Relaxed structures from a DFT study of an adlayer of atomic C on Si-terminated PtSi(011) (axes b < a < c)

They can include metastable forms and reference structures, such as a clean host or a free molecule. Learned potentials proposed many of the starting structures, and made any amorphous part.

A slab (C10Pt48Si48), relaxed in rev-vdW-DF2 with the first 48 atoms held:
106
Lattice="13.2958 0 0 -5.9615 11.8844 0 0 0 22.5" pbc="T T F"
Si 6.135 1.099 6
Si 12.101 1.52 6
Si 1.321 4.07 6
Si 7.286 4.491 6
Si -3.494 7.041 6
Si 2.472 7.462 6
Si 4.988 10.012 6
Si -2.342 10.433 6
Pt 3.877 0.831 6.859
Pt 8.06 2.352 6.859
Pt -0.938 3.802 6.859
Pt 3.245 5.323 6.859
Pt 7.544 6.773 6.859
Pt -1.569 8.294 6.859
Pt 2.729 9.744 6.859
Pt 6.912 11.265 6.859
Pt 10.164 0.376 7.21
Pt 1.167 1.826 7.21
Pt 5.35 3.347 7.21
Pt 9.648 4.797 7.21
Pt 0.535 6.318 7.21
Pt 4.834 7.768 7.21
Pt -4.279 9.289 7.21
Pt 0.019 10.739 7.21
Si 7.906 0.108 8.069
Si 10.422 2.658 8.069
Si 3.091 3.079 8.069
Si 5.607 5.629 8.069
Si -1.723 6.051 8.069
Si 0.793 8.601 8.069
Si 6.758 9.022 8.069
Si -4.021 11.572 8.069
Si 4.608 0.151 9.099
Si 7.124 2.701 9.099
Si -0.206 3.122 9.099
Si 2.31 5.672 9.099
Si 8.275 6.093 9.099
Si -2.505 8.643 9.099
Si 3.461 9.065 9.099
Si 5.977 11.615 9.099
Pt 0.567 0.984 9.958
Pt 4.866 2.433 9.958
Pt 9.049 3.955 9.958
Pt 0.051 5.405 9.958
Pt 4.234 6.926 9.958
Pt 8.533 8.376 9.958
Pt -0.58 9.897 9.958
Pt 3.719 11.347 9.958
Pt -3.294 10.845 10.222
Pt 6.97 0.443 10.267
Pt 11.167 1.97 10.265
Pt 2.138 3.436 10.282
Pt 6.371 4.92 10.253
Pt -2.69 6.418 10.277
Pt 1.53 7.924 10.266
Pt 5.803 9.358 10.275
Si 2.887 1.279 11.02
Si 8.885 1.686 11.135
Si -1.941 4.28 11.077
Si 4.132 4.654 11.101
Si 6.603 7.205 11.127
Si -0.753 7.676 11.146
Si 7.74 10.599 11.124
Si 1.786 10.187 11.207
Si 0.988 5.011 12.164
Si 4.383 10.45 12.199
Si -0.417 1.181 12.305
Si 5.471 1.635 12.293
Si 8.157 4.175 12.312
Si 3.211 7.144 12.308
Si 9.211 7.57 12.276
Si -1.61 10.298 12.254
Pt 10.451 0.786 12.812
Pt 5.873 3.902 12.924
Pt 0.919 7.283 12.934
Pt 5.221 8.348 12.882
Pt -3.861 9.891 12.869
Pt 10.107 5.458 12.983
Pt 0.459 11.428 12.955
Pt -1.566 3.137 13.098
Pt 3.44 0.61 13.171
Pt 3.156 4.862 13.215
Pt 7.854 1.93 13.296
Pt 7.315 6.388 13.26
Pt -1.813 7.922 13.288
Pt 6.731 10.842 13.276
Pt 2.561 9.518 13.368
C -0.04 4.422 13.542
Pt 1.167 2.761 13.568
C -0.747 9.754 13.807
Si 9.776 2.7 14.508
Si -1.14 5.533 14.537
Si 5.09 5.599 14.484
Si 7.093 8.443 14.474
Si -4.649 11.587 14.505
Si 3.355 2.544 14.551
C 9.323 0.923 14.73
C 10.684 4.314 14.733
C 4.553 3.886 14.813
C -0.371 7.184 14.782
C 5.708 7.279 14.799
C 8.218 9.828 14.771
Si 2.161 11.424 14.784
C 2.043 1.301 14.943
Si 0.385 8.87 14.93
C 1.832 9.789 15.491

A slab (C10Pt48Si48), relaxed in rev-vdW-DF2 with the first 48 atoms held:
106
Lattice="13.2958 0 0 -5.9615 11.8844 0 0 0 22.5" pbc="T T F"
Si 6.135 1.099 6
Si 12.101 1.52 6
Si 1.321 4.07 6
Si 7.286 4.491 6
Si -3.494 7.041 6
Si 2.472 7.462 6
Si 4.988 10.012 6
Si -2.342 10.433 6
Pt 3.877 0.831 6.859
Pt 8.06 2.352 6.859
Pt -0.938 3.802 6.859
Pt 3.245 5.323 6.859
Pt 7.544 6.773 6.859
Pt -1.569 8.294 6.859
Pt 2.729 9.744 6.859
Pt 6.912 11.265 6.859
Pt 10.164 0.376 7.21
Pt 1.167 1.826 7.21
Pt 5.35 3.347 7.21
Pt 9.648 4.797 7.21
Pt 0.535 6.318 7.21
Pt 4.834 7.768 7.21
Pt -4.279 9.289 7.21
Pt 0.019 10.739 7.21
Si 7.906 0.108 8.069
Si 10.422 2.658 8.069
Si 3.091 3.079 8.069
Si 5.607 5.629 8.069
Si -1.723 6.051 8.069
Si 0.793 8.601 8.069
Si 6.758 9.022 8.069
Si -4.021 11.572 8.069
Si 4.608 0.151 9.099
Si 7.124 2.701 9.099
Si -0.206 3.122 9.099
Si 2.31 5.672 9.099
Si 8.275 6.093 9.099
Si -2.505 8.643 9.099
Si 3.461 9.065 9.099
Si 5.977 11.615 9.099
Pt 0.567 0.984 9.958
Pt 4.866 2.433 9.958
Pt 9.049 3.955 9.958
Pt 0.051 5.405 9.958
Pt 4.234 6.926 9.958
Pt 8.533 8.376 9.958
Pt -0.58 9.897 9.958
Pt 3.719 11.347 9.958
Pt 11.175 1.972 10.226
Pt 6.343 4.927 10.245
Pt 1.543 7.902 10.244
Pt -3.274 10.84 10.218
Pt 6.927 0.458 10.258
Pt 2.142 3.451 10.35
Pt -2.676 6.429 10.275
Pt 5.804 9.351 10.264
Si 2.883 1.279 11.014
Si 8.894 1.676 11.112
Si -1.924 4.284 11.074
Si 6.617 7.198 11.145
Si -0.715 7.651 11.133
Si 1.738 10.204 11.127
Si 7.76 10.598 11.123
Si 4.108 4.664 11.217
Si 0.994 4.588 12.227
Si 4.343 10.403 12.228
Si -0.25 1.115 12.322
Si 5.423 1.699 12.287
Si 8.162 4.216 12.299
Si 3.238 7.119 12.291
Si 9.264 7.613 12.296
Si -1.585 10.153 12.262
Pt 10.525 0.762 12.761
Pt 5.877 3.951 12.892
Pt 0.971 6.983 12.878
Pt 5.185 8.29 12.879
Pt -3.847 9.945 12.882
Pt 0.267 11.47 12.926
Pt -1.421 3.082 13.014
Pt 10.161 5.449 12.96
Pt 3.376 0.695 13.202
Pt 6.657 10.692 13.194
Pt 7.892 1.947 13.267
Pt 7.38 6.444 13.299
Pt -1.714 7.926 13.26
Pt 2.389 9.424 13.263
Pt 3.207 4.972 13.43
C 1.214 1.124 13.524
C 0.172 4.194 13.83
Si 9.848 2.669 14.408
Si 2.206 11.492 14.445
Si -1.085 5.359 14.539
Si 7.159 8.588 14.47
Si 0.197 8.654 14.521
Pt 1.478 2.82 14.592
Si 5.244 5.665 14.559
C 9.42 0.9 14.707
C 10.714 4.254 14.673
C 8.217 10.064 14.704
C 4.677 3.946 14.802
C 0.843 10.316 14.811
Si 3.801 2.355 14.928
C -0.451 7.017 14.881
C 5.834 7.36 14.85
Si -4.365 11.764 14.851
C 2.622 1.198 15.697

A slab (C10Pt48Si48), relaxed in rev-vdW-DF2 with the first 48 atoms held:
106
Lattice="13.2958 0 0 -5.9615 11.8844 0 0 0 22.5" pbc="T T F"
Si 6.135 1.099 6
Si 12.101 1.52 6
Si 1.321 4.07 6
Si 7.286 4.491 6
Si -3.494 7.041 6
Si 2.472 7.462 6
Si 4.988 10.012 6
Si -2.342 10.433 6
Pt 3.877 0.831 6.859
Pt 8.06 2.352 6.859
Pt -0.938 3.802 6.859
Pt 3.245 5.323 6.859
Pt 7.544 6.773 6.859
Pt -1.569 8.294 6.859
Pt 2.729 9.744 6.859
Pt 6.912 11.265 6.859
Pt 10.164 0.376 7.21
Pt 1.167 1.826 7.21
Pt 5.35 3.347 7.21
Pt 9.648 4.797 7.21
Pt 0.535 6.318 7.21
Pt 4.834 7.768 7.21
Pt -4.279 9.289 7.21
Pt 0.019 10.739 7.21
Si 7.906 0.108 8.069
Si 10.422 2.658 8.069
Si 3.091 3.079 8.069
Si 5.607 5.629 8.069
Si -1.723 6.051 8.069
Si 0.793 8.601 8.069
Si 6.758 9.022 8.069
Si -4.021 11.572 8.069
Si 4.608 0.151 9.099
Si 7.124 2.701 9.099
Si -0.206 3.122 9.099
Si 2.31 5.672 9.099
Si 8.275 6.093 9.099
Si -2.505 8.643 9.099
Si 3.461 9.065 9.099
Si 5.977 11.615 9.099
Pt 0.567 0.984 9.958
Pt 4.866 2.433 9.958
Pt 9.049 3.955 9.958
Pt 0.051 5.405 9.958
Pt 4.234 6.926 9.958
Pt 8.533 8.376 9.958
Pt -0.58 9.897 9.958
Pt 3.719 11.347 9.958
Pt 6.971 0.468 10.241
Pt 11.16 1.96 10.258
Pt 2.131 3.445 10.269
Pt 6.352 4.912 10.267
Pt -2.676 6.43 10.273
Pt 1.548 7.929 10.286
Pt 5.794 9.353 10.254
Pt -3.287 10.838 10.293
Si 2.873 1.296 11.003
Si -1.928 4.263 11.068
Si 4.106 4.662 11.113
Si 6.563 7.207 11.131
Si -0.714 7.663 11.118
Si 7.76 10.559 11.101
Si 8.876 1.695 11.183
Si 1.822 10.198 11.177
Si 8.026 4.147 12.249
Si 0.975 5.096 12.173
Si 4.419 10.493 12.214
Si -1.505 10.59 12.165
Si -0.393 1.181 12.307
Si 5.441 1.641 12.295
Si 3.172 7.179 12.333
Si 9.103 7.567 12.261
Pt 10.484 0.824 12.814
Pt 9.954 5.309 12.847
Pt 5.162 8.388 12.9
Pt 0.588 11.519 12.872
Pt 5.806 3.895 12.953
Pt 0.877 7.399 13.004
Pt -1.521 3.152 13.107
Pt -1.955 7.593 13.139
Pt 3.371 0.705 13.187
Pt 3.123 4.912 13.229
Pt -3.716 9.875 13.216
Pt 6.825 10.807 13.237
Pt 7.244 6.417 13.285
Pt 7.889 2.013 13.391
Pt 2.555 9.542 13.389
C -0.025 4.476 13.549
Pt 1.174 2.804 13.584
C -1.693 9.582 13.679
Si 9.823 2.776 14.517
Si -1.17 5.578 14.491
Si 5.043 5.634 14.515
Si 7.037 8.48 14.515
Si 3.308 2.601 14.62
Si -4.718 11.591 14.619
Si 2.265 11.58 14.633
C 10.667 4.39 14.692
Si -0.274 9.066 14.731
C 9.447 1.002 14.818
C 4.527 3.922 14.847
C -0.433 7.245 14.776
C 5.684 7.293 14.836
C 2.038 1.303 14.947
C 1.108 10.219 14.857
C 8.156 9.835 14.969

A slab (C12Pt48Si48), relaxed in rev-vdW-DF2 with the first 48 atoms held:
108
Lattice="13.2958 0 0 -5.9615 11.8844 0 0 0 22.5" pbc="T T F"
Si 6.135 1.099 6
Si 12.101 1.52 6
Si 1.321 4.07 6
Si 7.286 4.491 6
Si -3.494 7.041 6
Si 2.472 7.462 6
Si 4.988 10.012 6
Si -2.342 10.433 6
Pt 3.877 0.831 6.859
Pt 8.06 2.352 6.859
Pt -0.938 3.802 6.859
Pt 3.245 5.323 6.859
Pt 7.544 6.773 6.859
Pt -1.569 8.294 6.859
Pt 2.729 9.744 6.859
Pt 6.912 11.265 6.859
Pt 10.164 0.376 7.21
Pt 1.167 1.826 7.21
Pt 5.35 3.347 7.21
Pt 9.648 4.797 7.21
Pt 0.535 6.318 7.21
Pt 4.834 7.768 7.21
Pt -4.279 9.289 7.21
Pt 0.019 10.739 7.21
Si 7.906 0.108 8.069
Si 10.422 2.658 8.069
Si 3.091 3.079 8.069
Si 5.607 5.629 8.069
Si -1.723 6.051 8.069
Si 0.793 8.601 8.069
Si 6.758 9.022 8.069
Si -4.021 11.572 8.069
Si 4.608 0.151 9.099
Si 7.124 2.701 9.099
Si -0.206 3.122 9.099
Si 2.31 5.672 9.099
Si 8.275 6.093 9.099
Si -2.505 8.643 9.099
Si 3.461 9.065 9.099
Si 5.977 11.615 9.099
Pt 0.567 0.984 9.958
Pt 4.866 2.433 9.958
Pt 9.049 3.955 9.958
Pt 0.051 5.405 9.958
Pt 4.234 6.926 9.958
Pt 8.533 8.376 9.958
Pt -0.58 9.897 9.958
Pt 3.719 11.347 9.958
Pt 6.971 0.49 10.284
Pt 11.125 1.996 10.312
Pt 2.149 3.428 10.329
Pt 6.319 4.97 10.297
Pt -2.658 6.428 10.287
Pt 1.581 7.927 10.27
Pt 5.847 9.345 10.274
Pt -3.276 10.893 10.323
Si -1.951 4.273 11.122
Si -0.644 7.597 11.117
Si 2.961 1.279 11.197
Si 4.007 4.727 11.171
Si 6.649 7.204 11.198
Si 1.764 10.203 11.247
Si 7.757 10.619 11.205
Si 8.81 1.725 11.332
Si 7.927 4.364 12.089
Si 4.591 10.507 12.054
Si 0.555 4.438 12.18
Si -1.628 9.974 12.16
Si -0.402 1.183 12.293
Si 5.576 1.665 12.336
Si 3.223 7.242 12.32
Si 9.163 7.629 12.296
Pt 10.474 0.901 12.883
Pt 1.613 2.429 12.948
Pt 5.587 4.021 12.879
Pt 9.987 5.426 12.904
Pt 5.319 8.289 12.873
Pt 1.026 7.813 13.04
Pt -3.898 9.954 12.963
Pt 1.147 11.853 13.028
Pt -1.831 7.754 13.147
Pt -1.345 3.26 13.154
Pt 3.729 0.485 13.41
Pt 2.986 5.072 13.417
Pt 7.831 2.529 13.548
C 0.938 5.696 13.454
Pt 2.936 9.661 13.477
Pt 6.618 10.85 13.516
C -0.699 10.87 13.464
Pt 7.385 6.295 13.645
C 8.469 4.508 14.188
C 4.512 10.997 14.177
Si -0.545 6.092 14.516
Si 3.462 2.51 14.598
Si 4.903 5.728 14.611
Si 7.155 8.509 14.582
Si 0.253 9.704 14.579
Si -4.618 11.684 14.556
C -1.808 4.734 14.651
C 9.472 1.918 14.765
C 4.587 3.918 14.835
C 5.755 7.328 14.838
C -0.324 7.942 14.764
C 1.732 10.834 14.841
C 1.935 1.496 14.897
Si 9.994 3.712 14.938
C 8.287 9.912 14.901
Si 9.146 0.117 15.01

A slab (C12Pt48Si48), relaxed in rev-vdW-DF2 with the first 48 atoms held:
108
Lattice="13.2958 0 0 -5.9615 11.8844 0 0 0 22.5" pbc="T T F"
Si 6.135 1.099 6
Si 12.101 1.52 6
Si 1.321 4.07 6
Si 7.286 4.491 6
Si -3.494 7.041 6
Si 2.472 7.462 6
Si 4.988 10.012 6
Si -2.342 10.433 6
Pt 3.877 0.831 6.859
Pt 8.06 2.352 6.859
Pt -0.938 3.802 6.859
Pt 3.245 5.323 6.859
Pt 7.544 6.773 6.859
Pt -1.569 8.294 6.859
Pt 2.729 9.744 6.859
Pt 6.912 11.265 6.859
Pt 10.164 0.376 7.21
Pt 1.167 1.826 7.21
Pt 5.35 3.347 7.21
Pt 9.648 4.797 7.21
Pt 0.535 6.318 7.21
Pt 4.834 7.768 7.21
Pt -4.279 9.289 7.21
Pt 0.019 10.739 7.21
Si 7.906 0.108 8.069
Si 10.422 2.658 8.069
Si 3.091 3.079 8.069
Si 5.607 5.629 8.069
Si -1.723 6.051 8.069
Si 0.793 8.601 8.069
Si 6.758 9.022 8.069
Si -4.021 11.572 8.069
Si 4.608 0.151 9.099
Si 7.124 2.701 9.099
Si -0.206 3.122 9.099
Si 2.31 5.672 9.099
Si 8.275 6.093 9.099
Si -2.505 8.643 9.099
Si 3.461 9.065 9.099
Si 5.977 11.615 9.099
Pt 0.567 0.984 9.958
Pt 4.866 2.433 9.958
Pt 9.049 3.955 9.958
Pt 0.051 5.405 9.958
Pt 4.234 6.926 9.958
Pt 8.533 8.376 9.958
Pt -0.58 9.897 9.958
Pt 3.719 11.347 9.958
Pt 6.96 0.462 10.202
Pt -2.659 6.438 10.245
Pt 5.748 9.329 10.193
Pt 11.164 1.955 10.266
Pt 2.127 3.471 10.307
Pt 6.338 4.904 10.253
Pt 1.532 7.91 10.256
Pt -3.245 10.852 10.304
Si 7.747 10.552 10.971
Si 2.846 1.318 11.065
Si 8.893 1.665 11.134
Si -1.944 4.283 11.075
Si 6.605 7.195 11.113
Si -0.74 7.715 11.143
Si 1.751 10.191 11.145
Si 4.09 4.684 11.208
Si 8.035 4.148 12.242
Si 1.051 4.865 12.183
Si 4.363 10.425 12.213
Si -0.364 1.104 12.283
Si 3.173 7.245 12.306
Si 5.292 1.679 12.409
Si 9.058 7.776 12.36
Si -2.019 10.752 12.451
Pt 5.216 8.327 12.835
Pt 0.349 11.481 12.781
Pt 10.547 0.726 12.888
Pt 5.764 3.911 12.925
Pt 9.956 5.367 12.873
Pt 0.863 7.256 12.957
Pt -1.506 3.114 13.063
Pt -1.977 7.696 13.132
Pt 6.852 10.649 13.099
Pt 7.257 6.298 13.196
Pt 7.872 1.941 13.274
Pt 2.43 9.545 13.33
Pt 3.138 1.043 13.365
Pt 3.168 5.094 13.39
C 8.303 9.115 13.463
C 0.968 1.151 13.582
C -0.045 4.499 13.578
C -1.641 9.678 13.891
Pt 1.226 3.086 14.31
Si 9.807 2.697 14.449
Si -1.247 5.6 14.426
Si 5.242 5.844 14.526
Pt -3.565 10.137 14.502
C 10.64 4.332 14.638
Si 2.035 11.603 14.594
C 5.977 7.49 14.736
Si -0.132 9.011 14.7
C 9.352 0.93 14.77
C -0.464 7.221 14.756
C 4.66 4.162 14.879
Si 7.139 8.91 14.892
Si 3.512 2.788 15.037
C 1.319 10.02 15.087
Si 1.237 0.268 15.173
C 7.793 10.532 15.485
C 2.279 1.692 15.745

A slab (C12Pt48Si48), relaxed in rev-vdW-DF2 with the first 48 atoms held:
108
Lattice="13.2958 0 0 -5.9615 11.8844 0 0 0 22.5" pbc="T T F"
Si 6.135 1.099 6
Si 12.101 1.52 6
Si 1.321 4.07 6
Si 7.286 4.491 6
Si -3.494 7.041 6
Si 2.472 7.462 6
Si 4.988 10.012 6
Si -2.342 10.433 6
Pt 3.877 0.831 6.859
Pt 8.06 2.352 6.859
Pt -0.938 3.802 6.859
Pt 3.245 5.323 6.859
Pt 7.544 6.773 6.859
Pt -1.569 8.294 6.859
Pt 2.729 9.744 6.859
Pt 6.912 11.265 6.859
Pt 10.164 0.376 7.21
Pt 1.167 1.826 7.21
Pt 5.35 3.347 7.21
Pt 9.648 4.797 7.21
Pt 0.535 6.318 7.21
Pt 4.834 7.768 7.21
Pt -4.279 9.289 7.21
Pt 0.019 10.739 7.21
Si 7.906 0.108 8.069
Si 10.422 2.658 8.069
Si 3.091 3.079 8.069
Si 5.607 5.629 8.069
Si -1.723 6.051 8.069
Si 0.793 8.601 8.069
Si 6.758 9.022 8.069
Si -4.021 11.572 8.069
Si 4.608 0.151 9.099
Si 7.124 2.701 9.099
Si -0.206 3.122 9.099
Si 2.31 5.672 9.099
Si 8.275 6.093 9.099
Si -2.505 8.643 9.099
Si 3.461 9.065 9.099
Si 5.977 11.615 9.099
Pt 0.567 0.984 9.958
Pt 4.866 2.433 9.958
Pt 9.049 3.955 9.958
Pt 0.051 5.405 9.958
Pt 4.234 6.926 9.958
Pt 8.533 8.376 9.958
Pt -0.58 9.897 9.958
Pt 3.719 11.347 9.958
Pt 6.984 0.474 10.234
Pt 11.121 1.95 10.25
Pt 6.347 4.925 10.239
Pt 5.789 9.347 10.218
Pt 2.11 3.468 10.307
Pt -2.636 6.401 10.284
Pt 1.557 7.931 10.272
Pt -3.296 10.865 10.281
Si 2.855 1.326 10.969
Si -1.962 4.199 11.114
Si 4.087 4.707 11.137
Si -0.675 7.645 11.115
Si 7.74 10.549 11.066
Si 6.582 7.167 11.214
Si 1.851 10.195 11.159
Si 8.922 1.58 11.36
Si 0.928 4.966 12.167
Si 9.168 7.429 12.194
Si 4.625 10.705 12.237
Si -0.289 1.166 12.28
Si 8.017 3.705 12.331
Si 3.278 7.29 12.298
Si -1.306 10.506 12.261
Si 5.155 1.421 12.389
Pt 5.751 3.933 12.846
Pt 9.843 5.09 12.862
Pt 5.249 8.459 12.871
Pt 0.756 11.579 12.88
Pt 3.035 0.232 12.984
Pt 1.025 7.286 12.998
Pt 11.517 2.787 13.081
Pt -1.879 7.351 13.1
Pt 6.902 10.906 13.225
Pt 3.124 5.048 13.288
Pt 2.683 9.62 13.331
Pt 1.329 2.682 13.407
C -0.15 4.125 13.394
Pt 7.287 6.187 13.37
Pt 9.638 0.599 13.458
C 8.459 8.063 13.735
C -1.543 9.364 13.67
C 5.206 2.201 14.053
Pt -3.495 9.599 14.213
Si -1.136 5.332 14.42
Pt 7.207 2.147 14.513
Si 7.037 8.697 14.644
Si -0.04 8.849 14.621
C 10.681 4.165 14.657
Si 5.104 5.628 14.656
C -0.339 6.999 14.711
C 5.819 7.291 14.666
C 2.26 1.42 14.784
Si 3.608 2.712 14.809
C 1.226 10.172 14.822
Si -4.591 11.693 14.796
Si 9.558 2.748 14.855
Si 1.976 11.78 15.087
C 3.791 4.5 15.238
C 7.839 10.21 15.3
C 8.972 1.251 15.709

A slab (C12Pt48Si48), relaxed in rev-vdW-DF2 with the first 48 atoms held:
108
Lattice="13.2958 0 0 -5.9615 11.8844 0 0 0 22.5" pbc="T T F"
Si 6.135 1.099 6
Si 12.101 1.52 6
Si 1.321 4.07 6
Si 7.286 4.491 6
Si -3.494 7.041 6
Si 2.472 7.462 6
Si 4.988 10.012 6
Si -2.342 10.433 6
Pt 3.877 0.831 6.859
Pt 8.06 2.352 6.859
Pt -0.938 3.802 6.859
Pt 3.245 5.323 6.859
Pt 7.544 6.773 6.859
Pt -1.569 8.294 6.859
Pt 2.729 9.744 6.859
Pt 6.912 11.265 6.859
Pt 10.164 0.376 7.21
Pt 1.167 1.826 7.21
Pt 5.35 3.347 7.21
Pt 9.648 4.797 7.21
Pt 0.535 6.318 7.21
Pt 4.834 7.768 7.21
Pt -4.279 9.289 7.21
Pt 0.019 10.739 7.21
Si 7.906 0.108 8.069
Si 10.422 2.658 8.069
Si 3.091 3.079 8.069
Si 5.607 5.629 8.069
Si -1.723 6.051 8.069
Si 0.793 8.601 8.069
Si 6.758 9.022 8.069
Si -4.021 11.572 8.069
Si 4.608 0.151 9.099
Si 7.124 2.701 9.099
Si -0.206 3.122 9.099
Si 2.31 5.672 9.099
Si 8.275 6.093 9.099
Si -2.505 8.643 9.099
Si 3.461 9.065 9.099
Si 5.977 11.615 9.099
Pt 0.567 0.984 9.958
Pt 4.866 2.433 9.958
Pt 9.049 3.955 9.958
Pt 0.051 5.405 9.958
Pt 4.234 6.926 9.958
Pt 8.533 8.376 9.958
Pt -0.58 9.897 9.958
Pt 3.719 11.347 9.958
Pt 6.97 0.487 10.295
Pt 11.132 1.994 10.311
Pt 2.15 3.428 10.329
Pt 6.322 4.974 10.309
Pt -2.662 6.431 10.277
Pt 1.577 7.922 10.274
Pt 5.848 9.347 10.279
Pt -3.277 10.893 10.322
Si -1.947 4.277 11.109
Si -0.648 7.591 11.119
Si 2.966 1.277 11.198
Si 4.006 4.73 11.173
Si 6.652 7.204 11.217
Si 1.762 10.205 11.232
Si 7.753 10.621 11.198
Si 8.822 1.73 11.309
Si 7.914 4.333 12.098
Si -1.651 9.934 12.149
Si 4.564 10.497 12.064
Si 0.542 4.416 12.169
Si -0.408 1.181 12.298
Si 5.57 1.638 12.331
Si 3.213 7.239 12.312
Si 9.147 7.604 12.301
Pt 10.468 0.908 12.881
Pt 1.612 2.416 12.939
Pt 5.57 4.001 12.881
Pt 9.986 5.407 12.887
Pt 5.317 8.287 12.873
Pt -3.914 9.931 12.949
Pt 0.995 7.748 13.041
Pt 1.089 11.785 13.04
Pt -1.378 3.249 13.143
Pt -1.848 7.714 13.146
Pt 3.716 0.455 13.411
Pt 2.973 5.066 13.417
Pt 2.875 9.601 13.432
Pt 7.806 2.45 13.509
C 0.914 5.644 13.471
C -0.753 10.807 13.483
Pt 6.617 10.852 13.489
Pt 7.417 6.251 13.681
C 8.489 4.425 14.12
C 4.458 10.968 14.098
Si -0.576 6.036 14.526
Si -4.632 11.667 14.546
Si 3.456 2.478 14.601
Si 4.895 5.704 14.611
Si 7.154 8.482 14.562
Si 0.207 9.639 14.587
C -1.833 4.685 14.681
C 9.404 1.832 14.778
C 4.567 3.896 14.833
C 5.771 7.287 14.826
C -0.352 7.88 14.772
C 1.916 1.481 14.888
Si 9.996 3.607 14.873
C 8.262 9.898 14.887
C 1.686 10.749 14.851
Si 9.083 0.035 14.973

A slab (C16Pt48Si48), relaxed in rev-vdW-DF2 with the first 48 atoms held:
112
Lattice="13.2958 0 0 -5.9615 11.8844 0 0 0 22.5" pbc="T T F"
Si 6.135 1.099 6
Si 12.101 1.52 6
Si 1.321 4.07 6
Si 7.286 4.491 6
Si -3.494 7.041 6
Si 2.472 7.462 6
Si 4.988 10.012 6
Si -2.342 10.433 6
Pt 3.877 0.831 6.859
Pt 8.06 2.352 6.859
Pt -0.938 3.802 6.859
Pt 3.245 5.323 6.859
Pt 7.544 6.773 6.859
Pt -1.569 8.294 6.859
Pt 2.729 9.744 6.859
Pt 6.912 11.265 6.859
Pt 10.164 0.376 7.21
Pt 1.167 1.826 7.21
Pt 5.35 3.347 7.21
Pt 9.648 4.797 7.21
Pt 0.535 6.318 7.21
Pt 4.834 7.768 7.21
Pt -4.279 9.289 7.21
Pt 0.019 10.739 7.21
Si 7.906 0.108 8.069
Si 10.422 2.658 8.069
Si 3.091 3.079 8.069
Si 5.607 5.629 8.069
Si -1.723 6.051 8.069
Si 0.793 8.601 8.069
Si 6.758 9.022 8.069
Si -4.021 11.572 8.069
Si 4.608 0.151 9.099
Si 7.124 2.701 9.099
Si -0.206 3.122 9.099
Si 2.31 5.672 9.099
Si 8.275 6.093 9.099
Si -2.505 8.643 9.099
Si 3.461 9.065 9.099
Si 5.977 11.615 9.099
Pt 0.567 0.984 9.958
Pt 4.866 2.433 9.958
Pt 9.049 3.955 9.958
Pt 0.051 5.405 9.958
Pt 4.234 6.926 9.958
Pt 8.533 8.376 9.958
Pt -0.58 9.897 9.958
Pt 3.719 11.347 9.958
Pt 2.103 3.454 10.148
Pt 7.013 0.462 10.215
Pt 6.342 4.843 10.192
Pt 1.545 7.933 10.228
Pt 11.153 2.035 10.311
Pt -2.67 6.424 10.31
Pt 5.878 9.378 10.339
Pt -3.264 10.918 10.28
Si 6.493 7.094 10.904
Si 2.919 1.361 11.164
Si -1.919 4.282 11.202
Si -0.726 7.675 11.176
Si 7.788 10.641 11.213
Si 8.853 1.715 11.268
Si 1.646 10.179 11.341
Si 4.136 4.521 11.352
Si 4.707 10.649 12.063
Si -0.426 1.211 12.212
Si 3.322 7.325 12.247
Si -1.567 10.363 12.174
Si 5.679 1.963 12.301
Si 8.196 4.358 12.309
Si 0.634 4.721 12.255
Si 8.967 7.553 12.428
Pt 2.443 3.25 12.847
Pt 10.52 1.063 12.91
Pt 6.01 5.342 12.914
Pt 6.55 8.18 12.948
Pt 7.434 0.493 12.97
Pt 1.132 8.232 12.984
Pt -3.864 10.767 13.011
Pt 10.161 5.511 13.06
C -0.469 11.349 13.333
Pt 3.924 0.846 13.378
C 0.568 2.191 13.417
Pt -1.111 3.516 13.355
C 0.75 6.14 13.419
Pt -1.915 8.257 13.358
C 4.387 8.282 13.446
Pt 6.627 10.975 13.495
C 5.873 3.327 13.556
Pt 3.2 9.95 13.68
C -3.833 8.785 13.818
Pt 2.689 5.771 13.885
Pt 7.805 2.981 14.258
C 4.755 11.192 14.416
Si -0.632 6.535 14.535
Si 0.436 10.197 14.494
Si 1.61 1.162 14.573
Si 4.366 3.717 14.56
Pt 8.013 6.367 14.597
C 3.12 2.316 14.716
C 4.628 5.537 14.722
C -0.255 8.447 14.698
C -1.655 4.977 14.771
Si 5.194 7.264 14.811
C 1.931 11.299 14.795
C 9.763 2.23 14.858
Si 8.037 9.42 14.894
C -4.848 11.261 14.862
Si 9.42 0.447 15.114
C 6.869 7.981 15.24
Si 10.197 3.961 15.277
C 8.476 4.663 15.3
